Relaxed surfaces of Ti3Ge2Os5 (I4/m)

Miller indices refer to the conventional cell with roughly a = 9.7 Å, c = 6.1 Å. A slab's termination, or an adsorbate's site, needn't be the most stable one. Unless it was free, the lattice is the bulk crystal's, which may come from another functional.

A (312) slab (20 Ge, 50 Os and 30 Ti atoms), relaxed in r2SCAN:
100
Lattice="7.473 0 0 2.4885 17.6149 0 0 0 23.3581" pbc="T T F"
Ge 1.199 3.534 7.214
Ge 3.775 10.548 7.218
Ge 8.729 14.112 7.241
Ge 6.224 17.599 7.244
Ti 6.192 1.762 7.327
Ti 6.225 7.046 7.289
Ti 1.271 8.847 7.348
Ti 3.755 15.824 7.337
Ti 3.696 5.241 7.351
Os 1.142 6.128 7.448
Os 3.818 7.97 7.448
Ti 6.259 12.363 7.357
Os 1.289 0.93 7.492
Os 3.618 2.577 7.507
Os 6.263 4.47 7.458
Os 6.187 9.635 7.459
Os 8.844 11.528 7.505
Os 3.681 13.128 7.506
Os 6.309 15.013 7.506
Os 8.657 16.693 7.485
Os 5 0.892 9.517
Ti 2.487 1.764 9.544
Os 7.453 2.621 9.517
Ge 4.972 3.523 9.488
Os 2.492 4.408 9.528
Ti 7.477 5.276 9.511
Os 4.972 6.167 9.48
Ge 2.488 7.051 9.481
Os 7.478 7.927 9.479
Ti 4.978 8.817 9.499
Os 2.484 9.701 9.54
Ge 7.479 10.574 9.5
Os 4.994 11.465 9.544
Os 7.457 13.195 9.525
Ge 4.984 14.093 9.51
Os 2.513 14.996 9.523
Ti 7.47 15.844 9.549
Os 4.956 16.719 9.528
Ti 9.96 17.612 9.477
Ti 2.486 12.354 9.554
Ge 3.75 0.001 11.675
Os 1.229 0.865 11.676
Ti 6.227 1.762 11.679
Os 3.752 2.659 11.682
Ge 1.231 3.523 11.683
Os 6.209 4.404 11.67
Ti 3.718 5.284 11.661
Os 1.241 6.175 11.662
Ge 6.215 7.046 11.665
Os 3.723 7.931 11.656
Ti 8.707 8.799 11.672
Os 6.224 9.692 11.663
Ti 3.735 10.569 11.679
Os 8.718 11.447 11.695
Ti 6.235 12.34 11.686
Os 3.746 13.208 11.702
Ge 8.727 14.093 11.693
Os 6.228 14.964 11.696
Ti 3.751 15.855 11.697
Os 8.734 16.735 11.688
Os 5.001 0.903 13.841
Ti 2.494 1.76 13.814
Os 7.453 2.632 13.841
Os 2.514 4.419 13.83
Ti 7.472 5.295 13.809
Os 4.956 6.143 13.835
Ge 2.485 7.046 13.848
Os 7.485 7.944 13.833
Ti 4.983 8.785 13.805
Os 2.475 9.674 13.815
Os 4.986 11.438 13.818
Ti 7.465 15.863 13.847
Os 4.977 16.731 13.83
Ge 0.009 0.001 13.87
Ti 4.982 3.527 13.881
Ge 7.463 10.565 13.858
Ti 2.491 12.322 13.859
Os 7.464 13.212 13.88
Ge 4.981 14.088 13.877
Os 2.497 14.972 13.878
Os 1.363 0.947 15.851
Os 3.691 2.594 15.866
Os 6.285 4.446 15.873
Os 1.16 6.126 15.852
Os 3.788 8.011 15.852
Os 6.098 9.611 15.853
Os 8.755 11.504 15.899
Os 3.651 13.168 15.91
Os 6.327 15.011 15.91
Os 8.679 16.669 15.9
Ti 6.262 1.762 16.031
Ti 3.714 5.315 16.022
Ti 8.683 8.776 16.002
Ti 6.198 12.292 16.01
Ti 3.773 15.898 16.007
Ge 1.245 3.54 16.114
Ge 6.213 7.027 16.117
Ge 3.694 10.591 16.14
Ti 8.717 14.093 16.069
Ge 6.27 17.604 16.144

A (120) slab (20 Ge, 50 Os and 30 Ti atoms), relaxed in r2SCAN:
100
Lattice="6.1032 0 0 0 21.5716 0 0 0 23.3627" pbc="T T F"
Ge 3.052 6.475 7.228
Ge 3.052 15.115 7.216
Ge 3.052 19.437 7.227
Ti 3.052 2.142 7.33
Ti 0 2.167 7.34
Ti 0 6.441 7.339
Ti 0 10.838 7.332
Ge 3.052 10.773 7.256
Ti 0 15.102 7.339
Ti 0 19.381 7.375
Os 1.615 0.007 7.473
Os 4.489 0.007 7.473
Os 1.64 4.307 7.47
Os 4.463 4.307 7.47
Os 1.575 8.605 7.486
Os 4.528 8.605 7.486
Os 1.635 12.966 7.481
Os 4.469 12.966 7.481
Os 1.627 17.272 7.5
Os 4.476 17.272 7.5
Ge 0 0.012 9.502
Os 1.528 2.158 9.503
Os 4.575 2.158 9.503
Ge 0 4.302 9.496
Ti 3.052 4.329 9.54
Os 1.499 6.476 9.538
Os 4.604 6.476 9.538
Ti 0 8.63 9.47
Ti 3.052 8.631 9.522
Os 1.498 10.779 9.511
Os 4.605 10.779 9.511
Ti 3.052 12.932 9.527
Ge 0 12.955 9.488
Os 1.516 15.108 9.523
Os 4.588 15.108 9.523
Ge 0 17.243 9.504
Ti 3.052 17.281 9.547
Os 1.502 19.411 9.533
Os 4.601 19.411 9.533
Ti 3.052 21.543 9.532
Os 1.511 0.003 11.68
Os 4.592 0.003 11.68
Ti 0 2.166 11.682
Ge 3.052 2.151 11.676
Os 1.519 4.314 11.681
Os 4.584 4.314 11.681
Ti 0 6.462 11.681
Ge 3.052 6.477 11.686
Os 1.511 8.626 11.682
Os 4.592 8.626 11.682
Ti 0 10.786 11.688
Ge 3.052 10.786 11.667
Os 1.522 12.952 11.669
Os 4.581 12.952 11.669
Ti 0 15.1 11.681
Ti 3.052 15.1 11.681
Os 1.522 17.248 11.694
Os 4.581 17.248 11.694
Ti 0 19.414 11.675
Ge 3.052 19.414 11.696
Ti 3.052 -0.002 13.84
Os 1.499 2.153 13.825
Os 4.604 2.153 13.825
Ti 3.052 4.3 13.823
Ti 3.052 8.657 13.831
Os 1.502 10.789 13.83
Os 4.601 10.789 13.83
Ti 3.052 12.919 13.816
Os 1.516 15.092 13.84
Os 4.588 15.092 13.84
Ti 3.052 17.268 13.836
Ti 0 -0.001 13.892
Ge 0 4.326 13.867
Os 1.528 6.47 13.859
Os 4.575 6.47 13.859
Ge 0 8.617 13.86
Ge 0 12.957 13.859
Ge 0 17.245 13.874
Os 1.498 19.421 13.851
Os 4.605 19.421 13.851
Os 1.575 0.024 15.876
Os 4.528 0.024 15.876
Os 1.64 4.322 15.893
Os 4.463 4.322 15.893
Os 1.615 8.622 15.889
Os 4.489 8.622 15.889
Os 1.627 12.928 15.863
Os 4.476 12.928 15.863
Os 1.635 17.234 15.882
Os 4.469 17.234 15.882
Ti 0 2.187 16.024
Ti 0 6.461 16.023
Ti 3.052 6.487 16.033
Ti 0 10.819 15.988
Ti 0 15.098 16.023
Ti 0 19.362 16.031
Ge 3.052 2.154 16.135
Ge 3.052 10.763 16.136
Ge 3.052 15.086 16.147
Ge 3.052 19.427 16.107

A (110) slab (16 Ge, 40 Os and 24 Ti atoms), relaxed in r2SCAN:
80
Lattice="6.1032 0 0 0 13.643 0 0 0 28.343" pbc="T T F"
Os 1.351 10.309 7.634
Os 4.752 10.309 7.634
Ge 0 8.115 7.919
Ti 3.052 8.405 8.006
Ge 3.052 1.221 8.092
Ti 0 1.268 8.08
Os 1.509 6.239 8.797
Os 4.594 6.239 8.797
Os 1.507 12.932 8.754
Os 4.596 12.932 8.754
Ti 3.052 4.114 9.243
Ge 0 4.18 9.281
Ge 3.052 10.947 9.452
Ti 0 10.88 9.551
Os 1.486 2.056 10.015
Os 4.617 2.056 10.015
Os 1.555 8.88 10.133
Os 4.549 8.88 10.133
Ti 3.052 0.005 10.704
Ti 0 6.835 10.749
Ti 3.052 6.812 10.697
Ti 0 13.613 10.739
Os 1.554 4.748 11.381
Os 4.549 4.748 11.381
Os 1.534 11.614 11.527
Os 4.569 11.614 11.527
Ge 3.052 2.717 12.094
Ti 0 2.751 12.092
Ge 0 9.533 12.177
Ti 3.052 9.538 12.166
Os 1.518 0.687 12.78
Os 4.586 0.687 12.78
Os 1.537 7.491 12.815
Os 4.567 7.491 12.815
Ti 3.052 5.445 13.466
Ge 0 5.465 13.462
Ti 0 12.276 13.538
Ge 3.052 12.299 13.532
Os 1.525 3.412 14.134
Os 4.578 3.412 14.134
Os 1.526 10.231 14.209
Os 4.577 10.231 14.209
Ge 0 1.344 14.811
Ti 3.052 1.367 14.805
Ti 0 8.198 14.877
Ge 3.052 8.178 14.881
Os 1.515 6.152 15.528
Os 4.588 6.152 15.528
Os 1.534 12.956 15.563
Os 4.569 12.956 15.563
Ti 0 4.105 16.177
Ge 3.052 4.11 16.166
Ge 0 10.926 16.249
Ti 3.052 10.892 16.252
Os 1.517 2.029 16.816
Os 4.586 2.029 16.816
Os 1.497 8.895 16.962
Os 4.606 8.895 16.962
Ti 3.052 0.03 17.604
Ti 0 6.831 17.646
Ti 3.052 6.808 17.594
Ti 0 13.638 17.639
Os 1.497 4.763 18.21
Os 4.606 4.763 18.21
Os 1.565 11.587 18.328
Os 4.538 11.587 18.328
Ti 3.052 2.763 18.792
Ge 0 2.696 18.891
Ti 0 9.529 19.1
Ge 3.052 9.463 19.062
Os 1.542 7.404 19.546
Os 4.561 7.404 19.546
Os 1.544 0.711 19.589
Os 4.559 0.711 19.589
Ti 0 5.238 20.337
Ge 0 12.422 20.251
Ti 3.052 12.376 20.263
Ge 3.052 5.528 20.424
Os 1.7 3.334 20.709
Os 4.403 3.334 20.709

A (101) slab (16 Ge, 40 Os and 24 Ti atoms), relaxed in r2SCAN:
80
Lattice="7.473 0 0 -2.4923 14.7367 0 0 0 25.0154" pbc="T T F"
Ti -1.12 13.751 7.483
Ge 3.86 0.624 7.827
Os 4.982 7.233 7.811
Os 3.828 14.613 7.788
Ge 2.579 7.971 7.901
Os 1.411 1.428 8.28
Os 0.186 8.867 8.329
Ti 6.258 2.356 8.405
Ti 5.026 9.678 8.355
Os 3.652 3.037 8.787
Ge 1.237 4.037 8.818
Os 2.473 10.467 8.76
Ge 0.016 11.37 8.812
Os 5.037 12.262 9.112
Os 6.268 4.853 9.238
Ti 3.714 5.637 9.279
Ti 2.46 13.025 9.274
Os 1.238 6.505 9.611
Os 0.001 13.873 9.691
Ti 7.469 0.01 9.936
Ti -1.22 7.359 9.868
Os 5.008 0.833 10.226
Os 3.774 8.226 10.205
Ti 2.513 1.68 10.525
Ti 1.262 9.066 10.477
Os -0.008 2.51 10.7
Os -1.275 9.906 10.664
Ge 4.987 3.399 10.946
Ge 3.734 10.772 10.949
Os 2.471 4.207 11.23
Os 1.231 11.607 11.219
Ti 0.015 5.03 11.472
Ti -1.243 12.396 11.472
Os 4.948 5.9 11.709
Os 3.712 13.262 11.693
Ge 2.473 6.724 11.925
Ge 1.249 14.105 12.029
Os -0.025 7.563 12.219
Os 1.222 0.188 12.257
Ti 6.219 1.06 12.533
Ti 4.989 8.415 12.482
Os 3.759 1.911 12.797
Os 2.513 9.286 12.758
Ge -0.007 10.106 12.987
Ge 1.261 2.75 13.09
Os 6.259 3.574 13.307
Os 5.004 10.95 13.322
Ti 3.719 4.444 13.543
Ti 2.485 11.815 13.543
Os 1.264 5.268 13.786
Os 0.012 12.605 13.796
Ge 6.22 6.075 14.069
Ge 4.981 13.439 14.067
Os 3.743 6.965 14.315
Os 2.518 14.305 14.351
Ti 2.473 0.408 14.538
Ti 1.222 7.795 14.491
Os -0.039 1.248 14.811
Os -1.273 8.641 14.789
Ti 4.955 2.116 15.148
Ti 3.738 9.465 15.08
Os 1.241 10.338 15.324
Os 2.496 2.969 15.404
Ti 0.021 3.838 15.737
Ti -1.217 11.187 15.742
Os 4.94 4.622 15.777
Os 3.678 11.949 15.904
Ge 2.498 5.438 16.198
Os 0.083 6.438 16.228
Ge 1.227 12.841 16.203
Os -1.231 13.744 16.256
Ti 4.95 7.118 16.611
Os 3.549 0.608 16.686
Os 2.324 8.046 16.736
Ti 3.69 14.533 16.66
Ge 1.155 1.504 17.115
Os 6.225 2.242 17.205
Ge -0.125 8.85 17.188
Os 4.887 9.598 17.227
Ti 2.362 10.461 17.532

A (130) slab (16 Ge, 40 Os and 24 Ti atoms), relaxed in r2SCAN with the first 28 atoms held:
80
Lattice="6.1032 0 0 3.0516 15.2534 0 0 0 26.613" pbc="T T F"
Ti 3.052 4.264 11.295
Ge 6.103 4.271 11.322
Os 1.537 6.404 11.628
Os 4.566 6.404 11.628
Ge 6.103 8.533 11.924
Ti 3.052 8.56 11.916
Os 4.577 10.677 12.228
Os 7.629 10.677 12.228
Ti 3.052 12.795 12.54
Ge 6.103 12.821 12.533
Os 4.566 14.951 12.828
Os 7.641 14.951 12.828
Ge 3.052 1.83 13.135
Ti 6.103 1.837 13.162
Os 1.537 3.976 13.451
Os 4.566 3.976 13.451
Ti 3.052 6.101 13.754
Ti 6.103 6.101 13.754
Os 4.566 8.227 14.056
Os 7.641 8.227 14.056
Ti 6.103 10.365 14.346
Ge 3.052 10.373 14.372
Os 4.589 12.505 14.679
Os 7.617 12.505 14.679
Ge 3.052 14.635 14.974
Ti 6.103 14.661 14.967
Os 1.526 1.525 15.279
Os 4.577 1.525 15.279
Os 1.526 7.13 7.558
Os 4.577 7.129 7.558
Ti 6.103 9.072 7.614
Ti 3.052 9.192 7.651
Os 4.71 11.263 8.063
Os 7.497 11.263 8.063
Ge 6.103 13.462 8.12
Ti 3.052 13.377 8.222
Os 1.565 0.261 8.677
Os 4.538 0.261 8.677
Ge 3.052 2.426 8.761
Ti 6.103 2.486 8.842
Os 1.601 4.551 9.237
Os 4.502 4.551 9.237
Ti 6.103 6.653 9.448
Ge 3.052 6.711 9.538
Os 4.578 8.859 9.802
Os 7.629 8.859 9.802
Ge 3.052 10.977 10.066
Ti 6.103 10.989 10.116
Os 4.547 13.118 10.402
Os 7.659 13.118 10.402
Ti 6.103 0.006 10.643
Ti 6.103 15.248 10.693
Os 1.503 2.138 10.995
Os 4.6 2.139 10.995
Ti 3.052 3.671 15.581
Ge 6.103 3.669 15.603
Os 1.509 5.809 15.88
Os 4.594 5.809 15.88
Ti 3.052 7.941 16.173
Ge 6.103 7.919 16.23
Os 4.603 10.068 16.501
Os 7.603 10.068 16.501
Ti 3.052 12.203 16.8
Ti 6.103 12.183 16.816
Os 4.617 14.39 17.125
Os 7.589 14.39 17.125
Ge 3.052 1.296 17.468
Ti 6.103 1.324 17.467
Os 1.596 3.428 17.602
Os 4.507 3.428 17.602
Ti 6.103 5.536 18.074
Ge 3.052 5.437 18.228
Os 1.666 7.629 18.203
Os 4.437 7.629 18.203
Ti 6.103 9.657 18.65
Ge 3.052 9.786 18.79
Os 4.569 11.91 18.812
Os 7.638 11.91 18.812
Ge 3.052 13.914 19.157
Ti 6.103 13.975 19.171

A (211) slab (12 Ge, 30 Os and 18 Ti atoms), relaxed in r2SCAN with the first 22 atoms held:
60
Lattice="7.473 0 0 3.7346 10.7874 0 0 0 25.1073" pbc="T T F"
Ti 7.484 5.173 10.711
Os 2.49 4.315 10.873
Ge 4.988 3.451 11.054
Os 7.475 2.573 11.226
Ti 2.504 1.739 11.395
Os 4.996 0.857 11.575
Ti 0 0 11.754
Os 6.212 9.931 11.932
Ti 8.704 9.049 12.113
Os 3.732 8.214 12.281
Ge 6.219 7.336 12.453
Os 8.717 6.473 12.634
Ti 3.723 5.615 12.796
Os 6.22 4.748 13.001
Ge 8.714 3.878 13.168
Os 3.74 3.031 13.35
Ti 6.227 2.158 13.515
Os 1.24 1.285 13.68
Ge 3.74 0.438 13.863
Os 9.968 10.356 14.029
Ti 4.992 9.489 14.234
Os 7.471 8.631 14.396
Ge 3.574 9.935 7.598
Os 4.693 0.04 7.761
Ti 8.718 8.139 7.9
Os 6.218 8.979 7.854
Ti 6.201 6.502 8.133
Os 3.774 7.377 8.145
Os 8.611 5.616 8.532
Ti 3.716 4.673 8.593
Ge 1.283 3.015 8.824
Os 6.288 3.998 8.847
Os 3.721 2.05 9.126
Ti 6.323 1.37 9.179
Os 1.201 0.466 9.468
Ge 7.365 10.282 9.802
Os 9.905 9.509 9.86
Ti 4.943 8.623 9.959
Os 7.457 7.739 10.164
Ge 2.493 6.905 10.336
Os 4.966 6.025 10.492
Ge 9.972 7.773 14.598
Os 4.974 6.884 14.76
Ti 7.494 6.051 14.88
Os 2.525 5.167 15.067
Ti 4.98 4.326 15.286
Os 7.477 3.413 15.454
Os 5.027 1.744 15.846
Ti 2.469 2.526 15.778
Ge 7.476 0.838 16.035
Os 6.176 10.684 16.053
Os 3.845 9.069 16.384
Ti 8.707 9.896 16.358
Os 8.647 7.278 16.725
Ge 6.242 8.202 16.882
Os 6.391 5.573 17.074
Ti 3.777 6.538 17.053
Os 3.819 3.971 17.389
Ge 8.848 4.767 17.408
Ti 6.333 3.067 17.62

A (100) slab (12 Ge, 30 Os and 18 Ti atoms), relaxed in r2SCAN with the first 24 atoms held:
60
Lattice="6.1032 0 0 0 9.6471 0 0 0 29.1813" pbc="T T F"
Ge 0 3.857 12.201
Ti 3.052 3.858 12.174
Os 1.514 8.688 12.184
Os 4.589 8.688 12.184
Ge 3.052 0.967 13.149
Ti 0 0.966 13.177
Os 1.537 5.782 13.166
Os 4.566 5.782 13.166
Os 1.537 2.903 14.128
Os 4.566 2.903 14.128
Ge 0 7.709 14.12
Ti 3.052 7.737 14.122
Os 1.526 0 15.087
Os 4.577 0 15.087
Ti 0 4.824 15.087
Ti 3.052 4.824 15.087
Os 1.537 6.744 16.046
Os 4.566 6.744 16.046
Ge 0 1.938 16.054
Ti 3.052 1.91 16.053
Os 1.537 3.865 17.008
Os 4.566 3.865 17.008
Ti 0 8.682 16.997
Ge 3.052 8.68 17.025
Ge 3.052 8.684 7.366
Ti 0 8.579 7.463
Ge 0 5.742 8.321
Os 1.523 0.804 8.426
Os 4.58 0.804 8.426
Ti 3.052 5.823 8.376
Ge 3.052 2.826 9.193
Ti 0 2.925 9.176
Os 1.519 7.658 9.311
Os 4.584 7.658 9.311
Os 1.555 4.811 10.207
Os 4.548 4.811 10.207
Ti 0 0.031 10.261
Ti 3.052 0.001 10.273
Os 1.498 1.966 11.196
Os 4.605 1.966 11.196
Ti 0 6.709 11.221
Ge 3.052 6.75 11.283
Os 1.52 0.948 17.941
Os 4.583 0.948 17.941
Ge 0 5.758 18.045
Ti 3.052 5.803 18.045
Ge 3.052 2.878 18.903
Os 1.509 7.71 18.929
Os 4.594 7.71 18.929
Ti 0 2.915 18.97
Os 1.595 4.785 19.892
Os 4.508 4.785 19.892
Ti 0 0.049 19.962
Ti 3.052 0.052 19.975
Os 1.495 1.99 20.678
Os 4.609 1.99 20.678
Ti 0 6.743 20.849
Ge 3.052 6.68 20.908
Os 1.513 8.607 21.62
Os 4.59 8.607 21.62
